Relaxed structures from a DFT study of these cases:
- a 2-atom Rh cluster on monolayer 1T-SnS2
- a single Rh adatom on monolayer 1T-SnS2
- a 3-atom Rh cluster on monolayer 1T-SnS2
- a 4-atom Rh cluster on monolayer 1T-SnS2
- a 5-atom Rh cluster on monolayer 1T-SnS2
- a 6-atom Rh cluster on monolayer 1T-SnS2

They can include metastable forms and reference structures, such as a clean host or a free molecule. Learned potentials proposed many of the starting structures, and made any amorphous part.

A slab (Rh5S32Sn16, net moment 1 μB), relaxed in rev-vdW-DF2:
53
Lattice="14.7316 0 0 7.3658 12.7579 0 0 0 21.5616" pbc="T T F"
S 13.128 5.45 1.476
S 11.016 2.004 1.592
S 9.082 5.36 1.599
S 7.139 1.994 1.832
S 14.945 1.997 1.938
S 11.093 8.756 1.892
S 5.492 5.302 2.021
S 16.55 11.69 2.014
S 3.596 2.059 2.116
S 16.639 5.323 2.08
S 18.463 8.535 2.094
S 7.344 8.566 2.121
S 14.777 8.557 2.075
S 12.805 11.673 2.108
S 20.333 11.67 2.116
S 9.148 11.639 2.341
Sn 12.94 3.226 2.594
Sn 11.106 6.431 2.592
Sn 9.063 3.117 2.884
Sn 7.328 6.438 3.446
Sn 18.453 12.709 3.439
Sn 5.411 3.169 3.483
Sn 14.665 12.677 3.492
Sn 16.562 3.212 3.623
Sn 3.708 6.411 3.576
Sn 14.84 6.443 3.569
Sn 12.895 9.554 3.604
Sn 16.611 9.579 3.567
Sn 5.537 9.573 3.653
Sn 11.012 12.729 3.714
Sn 14.701 -0.001 3.814
Sn 9.201 9.525 3.895
S 9.291 1.16 4.794
S 10.603 3.989 4.779
S 7.469 4.26 4.794
S 5.592 1.113 5.029
Rh 12.755 3.481 5.124
S 3.73 4.277 5.062
Rh 11.252 6.11 5.12
S 5.539 7.42 5.072
S 16.659 7.491 5.081
S 14.78 10.659 5.052
S 18.402 10.665 5.053
S 1.87 1.139 5.193
S 12.697 1.147 5.198
S 14.86 4.361 5.162
S 13.051 7.505 5.156
S 11.203 10.676 5.226
S 9.14 7.084 5.331
S 7.231 10.637 5.283
Rh 9.205 4.854 6.221
Rh 10.587 2.408 6.265
Rh 11.608 4.572 7.29

A slab (Rh6S32Sn16, net moment 2 μB), relaxed in r2SCAN+rVV10:
54
Lattice="14.6212 0 0 7.3106 12.6623 0 0 0 21.4" pbc="T T F"
S 5.46 5.004 1.483
S 7.39 8.518 1.578
S 18.208 8.485 1.639
S 20.132 11.768 1.648
S 16.345 11.59 1.897
S 7.319 2.051 2.021
S 9.328 5.191 1.973
S 16.262 5.22 2.011
S 9.2 11.594 2
S 3.642 2.058 2.065
S 10.986 2.265 2.064
S 14.607 2.259 2.097
S 12.763 11.527 2.101
S 10.984 8.377 2.218
S 14.531 8.359 2.182
S 12.849 5.305 2.338
Sn 7.258 6.299 2.588
Sn 3.703 6.274 2.656
Sn 20.138 9.626 2.896
Sn 10.921 0.064 3.232
Sn 14.646 0.089 3.314
Sn 16.378 9.513 3.414
Sn 5.507 3.017 3.531
Sn 14.611 12.619 3.505
Sn 9.099 3.128 3.579
Sn 1.866 3.152 3.602
Sn 9.15 9.527 3.555
Sn 10.959 12.625 3.564
Sn 11.012 6.312 3.747
Sn 12.776 9.501 3.685
Sn 12.802 3.187 3.758
Sn 14.658 6.365 3.873
S 18.406 10.583 4.691
S 9.156 0.972 4.927
S 7.145 10.678 4.878
S 5.488 0.947 5.012
S 12.744 0.855 4.96
S 1.821 1.026 4.991
S 3.74 4.121 5.024
S 5.554 7.952 4.975
S 14.653 10.565 5.027
S 7.277 3.996 5.082
Rh 6.963 6.284 5.055
Rh 3.979 6.359 5.123
S 8.968 7.346 5.077
S 10.953 10.562 5.098
S 10.878 4.189 5.152
S 14.717 4.175 5.198
S 16.615 7.616 5.212
S 12.753 7.444 5.25
Rh 18.546 8.861 6.156
Rh 19.971 11.42 6.154
Rh 6.624 9.118 6.446
Rh 8.605 7.81 7.12

A slab (Rh6S32Sn16), relaxed in r2SCAN+rVV10:
54
Lattice="14.6212 0 0 7.3106 12.6623 0 0 0 21.4" pbc="T T F"
S 7.432 2.197 1.52
S 3.528 2.129 1.69
S 12.756 11.496 1.668
S 16.662 11.529 1.844
S 5.461 5.486 1.911
S 8.982 11.525 1.921
S 11.053 2.114 2.022
S 14.626 2.082 2.035
S 9.165 5.34 2.024
S 12.827 5.283 2.04
S 10.924 8.423 1.988
S 14.652 8.392 2.039
S 16.454 5.33 2.062
S 7.233 8.418 2.117
S 20.085 11.567 2.121
S 18.234 8.445 2.233
Sn 14.695 12.646 2.637
Sn 5.491 3.199 2.673
Sn 10.88 12.6 3.076
Sn 9.242 3.222 3.433
Sn 12.815 9.421 3.382
Sn 12.818 3.187 3.521
Sn 16.418 3.224 3.452
Sn 10.997 6.333 3.505
Sn 9.087 9.434 3.485
Sn 21.877 12.653 3.531
Sn 10.994 0.006 3.578
Sn 7.332 6.342 3.602
Sn 14.623 6.338 3.553
Sn 18.25 6.333 3.667
Sn 16.415 9.506 3.734
Sn 20.066 9.487 3.674
S 11.031 10.58 4.805
S 1.944 1.101 4.865
S 5.119 0.807 4.952
S 12.865 1.1 5.027
S 14.617 4.22 4.989
S 11.019 4.262 4.985
S 9.21 7.422 5.015
S 12.78 7.391 4.974
S 7.371 10.569 5.019
Rh 7.315 0.129 5.145
S 3.558 4.169 5.097
S 16.394 7.306 5.127
S 5.495 7.371 5.111
S 18.334 10.606 5.144
S 9.277 1.214 5.165
Rh 5.548 3.058 5.175
S 7.474 4.229 5.158
S 14.355 10.523 5.198
Rh 12.492 11.708 6.235
Rh 3.689 1.516 6.37
Rh 7.695 2.33 6.488
Rh 5.908 1.111 7.564

A slab (Rh6S32Sn16, net moment 2 μB), relaxed in r2SCAN+rVV10:
54
Lattice="14.6212 0 0 7.3106 12.6623 0 0 0 21.4" pbc="T T F"
S 9.245 11.548 0.592
S 14.525 2.371 1.517
S 19.829 11.559 1.516
S 3.674 2.2 1.927
S 10.828 2.189 1.851
S 7.242 8.38 1.926
Sn 7.395 12.613 1.942
S 12.746 5.383 1.992
S 11.026 8.454 2.029
S 12.813 11.55 2.031
S 16.332 11.594 1.994
S 7.223 2.134 2.098
S 9.074 5.339 2.097
S 16.452 5.261 2.081
S 14.625 8.44 2.093
S 18.291 8.447 2.082
S 5.498 5.266 2.176
Sn 9.078 9.804 2.754
Sn 10.67 12.56 2.757
Sn 10.914 0.069 3.245
Sn 12.708 3.175 3.244
Sn 1.822 3.093 3.38
Sn 5.544 9.539 3.378
Sn 9.073 3.203 3.509
Sn 14.627 6.306 3.509
Sn 16.474 9.505 3.511
Sn 7.278 0.02 3.583
Sn 3.687 6.313 3.608
Sn 10.932 6.35 3.58
Sn 12.842 9.469 3.631
Sn 5.472 3.142 3.683
Sn 7.324 6.351 3.682
Rh 8.539 11.952 4.059
S 12.824 1.037 4.757
S 9.194 1.097 4.898
S 10.958 4.153 4.897
S 14.421 3.988 4.953
S 3.57 4.187 5.01
S 12.861 7.255 5.029
S 16.462 7.378 5.003
S 5.47 7.477 5.009
S 14.769 10.559 5.031
S 18.377 10.843 4.956
Rh 15.156 1.687 5.113
S 7.315 4.218 5.093
S 9.196 7.351 5.146
Rh 20.736 11.353 5.115
S 5.546 1.023 5.151
Rh 9.216 9.617 5.44
Rh 10.904 12.536 5.44
S 11.387 10.309 5.482
S 2.249 1.355 6.477
S 7.26 10.037 6.479
Rh 8.322 12.078 6.534

A slab (Rh6S32Sn16, net moment 0.5 μB), relaxed in PBEsol:
54
Lattice="14.5828 0 0 7.2914 12.629 0 0 0 21.3437" pbc="T T F"
S 18.142 8.408 1.531
S 5.467 5.045 1.628
S 7.38 8.487 1.58
S 20.03 11.67 1.587
S 16.276 11.623 1.85
S 16.223 5.092 1.866
S 3.649 2.064 2.021
S 7.29 2.107 2.017
S 14.524 2.193 2.017
S 10.981 2.282 2.017
S 9.336 5.202 1.97
S 9.187 11.519 1.96
S 14.464 8.38 2.133
S 12.73 11.517 2.079
S 10.965 8.343 2.21
S 12.853 5.273 2.295
Sn 7.305 6.324 2.701
Sn 18.157 6.267 2.675
Sn 20.019 9.52 2.843
Sn 10.896 0.061 3.143
Sn 0.011 0.018 3.248
Sn 16.286 9.525 3.404
Sn 1.816 3.111 3.512
Sn 5.47 3.082 3.503
Sn 9.167 9.499 3.55
Sn 10.942 12.614 3.534
Sn 14.563 12.624 3.496
Sn 9.095 3.146 3.55
Sn 12.782 3.151 3.706
Sn 11.068 6.279 3.731
Sn 12.76 9.487 3.684
Sn 14.663 6.335 3.855
S 18.36 10.532 4.74
S 12.716 0.717 4.938
S 1.796 1.006 4.934
S 9.151 1.005 4.908
S 7.076 10.534 4.853
S 5.483 1.032 5.006
S 3.647 4.117 5.022
S 7.262 4.175 5.04
S 5.425 7.751 5.037
S 10.885 4.159 5.131
S 10.943 10.582 5.083
S 14.566 10.608 5.05
S 14.645 4.029 5.167
Rh 3.698 6.344 5.182
Rh 7.228 6.441 5.211
S 9.254 7.435 5.274
S 12.734 7.446 5.258
S 16.538 7.719 5.591
Rh 18.462 8.831 6.131
Rh 19.945 11.311 6.057
Rh 6.787 8.867 6.313
Rh 8.626 7.542 7.299

A slab (Rh6S32Sn16, net moment 0.5 μB), relaxed in rev-vdW-DF2:
54
Lattice="14.7316 0 0 7.3658 12.7579 0 0 0 21.5616" pbc="T T F"
S 18.349 8.471 1.502
S 7.443 8.567 1.565
S 20.219 11.79 1.611
S 5.531 5.095 1.659
S 16.424 5.116 1.854
S 16.439 11.761 1.89
S 14.676 2.199 2.022
S 11.08 2.299 2.028
S 9.428 5.258 1.985
S 9.28 11.652 1.979
S 3.689 2.081 2.06
S 7.357 2.126 2.064
S 14.589 8.497 2.134
S 12.858 11.65 2.117
S 11.083 8.431 2.215
S 12.996 5.337 2.286
Sn 18.339 6.332 2.69
Sn 7.385 6.399 2.711
Sn 20.212 9.603 2.849
Sn 11.004 0.071 3.178
Sn 14.739 0.018 3.279
Sn 16.452 9.622 3.418
Sn 1.83 3.143 3.541
Sn 5.519 3.117 3.554
Sn 9.184 3.187 3.59
Sn 9.263 9.592 3.558
Sn 11.055 12.744 3.585
Sn 14.704 12.754 3.564
Sn 12.914 3.207 3.688
Sn 11.205 6.348 3.738
Sn 12.894 9.59 3.724
Sn 14.83 6.409 3.893
S 18.559 10.643 4.842
S 7.158 10.643 4.924
S 12.842 0.744 4.98
S 1.81 1.014 4.98
S 9.249 1.026 4.966
S 5.532 1.052 5.077
S 3.663 4.158 5.089
S 7.339 4.219 5.108
S 5.479 7.802 5.082
S 11.05 10.683 5.129
S 14.709 10.715 5.111
S 14.763 4.026 5.202
S 11.015 4.211 5.158
Rh 3.709 6.409 5.238
Rh 7.319 6.505 5.248
S 9.359 7.496 5.325
S 12.845 7.524 5.302
S 16.726 7.769 5.82
Rh 20.159 11.447 6.131
Rh 18.662 8.91 6.213
Rh 6.842 8.954 6.376
Rh 8.714 7.647 7.372

A slab (Rh6S32Sn16), relaxed in PBEsol:
54
Lattice="14.5828 0 0 7.2914 12.629 0 0 0 21.3437" pbc="T T F"
S 7.416 2.179 1.494
S 3.526 2.107 1.685
S 12.702 11.473 1.684
S 5.48 5.486 1.865
S 16.603 11.474 1.874
S 11.012 2.076 1.955
S 14.554 2.065 1.952
S 9.135 5.341 1.953
S 12.798 5.283 1.976
S 16.416 5.339 2.013
S 10.89 8.419 1.955
S 14.662 8.394 2.017
S 9.023 11.522 1.972
S 7.239 8.432 2.093
S 20.033 11.522 2.093
S 18.201 8.404 2.225
Sn 5.476 3.201 2.659
Sn 14.621 12.618 2.66
Sn 9.214 3.215 3.342
Sn 16.355 3.2 3.336
Sn 12.775 9.408 3.338
Sn 10.879 12.595 3.258
Sn 10.975 0.004 3.543
Sn 12.785 3.181 3.453
Sn 7.316 6.344 3.538
Sn 10.972 6.326 3.452
Sn 14.593 6.319 3.52
Sn 9.076 9.434 3.518
Sn 21.822 12.614 3.514
Sn 18.213 6.307 3.696
Sn 16.394 9.462 3.699
Sn 20.03 9.458 3.67
S 1.855 1.146 4.899
S 10.984 4.238 4.919
S 14.583 4.203 4.94
S 12.757 7.372 4.941
S 11.039 10.506 4.902
S 12.789 1.104 4.99
S 9.179 7.364 4.989
S 7.312 10.537 5.048
S 9.211 1.241 5.13
S 7.5 4.201 5.127
S 16.329 7.322 5.13
S 5.538 7.359 5.121
S 18.259 10.586 5.124
Rh 7.299 0.098 5.162
Rh 5.553 3.118 5.161
S 3.482 4.028 5.166
S 14.347 10.478 5.168
S 5.089 0.834 5.333
Rh 3.478 1.986 6.296
Rh 12.575 11.494 6.299
Rh 7.689 2.338 6.452
Rh 5.734 1.208 7.426

A slab (Rh6S32Sn16), relaxed in rev-vdW-DF2:
54
Lattice="14.7316 0 0 7.3658 12.7579 0 0 0 21.5616" pbc="T T F"
S 7.475 2.189 1.515
S 3.559 2.152 1.688
S 12.854 11.572 1.693
S 5.542 5.535 1.882
S 16.773 11.607 1.884
S 11.129 2.107 1.977
S 14.701 2.094 1.97
S 12.921 5.34 2.014
S 9.231 5.396 1.981
S 16.573 5.395 2.041
S 11.006 8.495 1.98
S 14.8 8.466 2.049
S 9.119 11.64 1.977
S 7.306 8.521 2.11
S 20.241 11.634 2.108
S 18.389 8.494 2.259
Sn 5.524 3.234 2.683
Sn 14.772 12.737 2.687
Sn 10.995 12.726 3.27
Sn 9.306 3.246 3.375
Sn 16.52 3.234 3.365
Sn 12.905 9.499 3.375
Sn 12.912 3.216 3.497
Sn 11.079 6.386 3.507
Sn 9.168 9.528 3.531
Sn 22.044 12.744 3.523
Sn 11.093 0 3.56
Sn 7.386 6.416 3.564
Sn 14.739 6.383 3.571
Sn 18.398 6.38 3.739
Sn 20.237 9.556 3.716
Sn 16.568 9.552 3.755
S 1.871 1.162 4.94
S 11.151 10.611 4.945
S 12.925 1.111 5.028
S 14.731 4.239 4.994
S 11.089 4.273 4.978
S 9.261 7.45 5.036
S 12.881 7.443 4.999
S 7.403 10.654 5.08
Rh 7.377 0.091 5.218
S 9.306 1.244 5.186
Rh 5.608 3.155 5.214
S 3.516 4.069 5.226
S 7.572 4.248 5.184
S 5.605 7.445 5.178
S 16.492 7.394 5.199
S 14.49 10.58 5.235
S 18.463 10.704 5.179
S 5.142 0.844 5.387
Rh 3.515 2.005 6.363
Rh 12.701 11.615 6.369
Rh 7.759 2.354 6.514
Rh 5.794 1.224 7.507
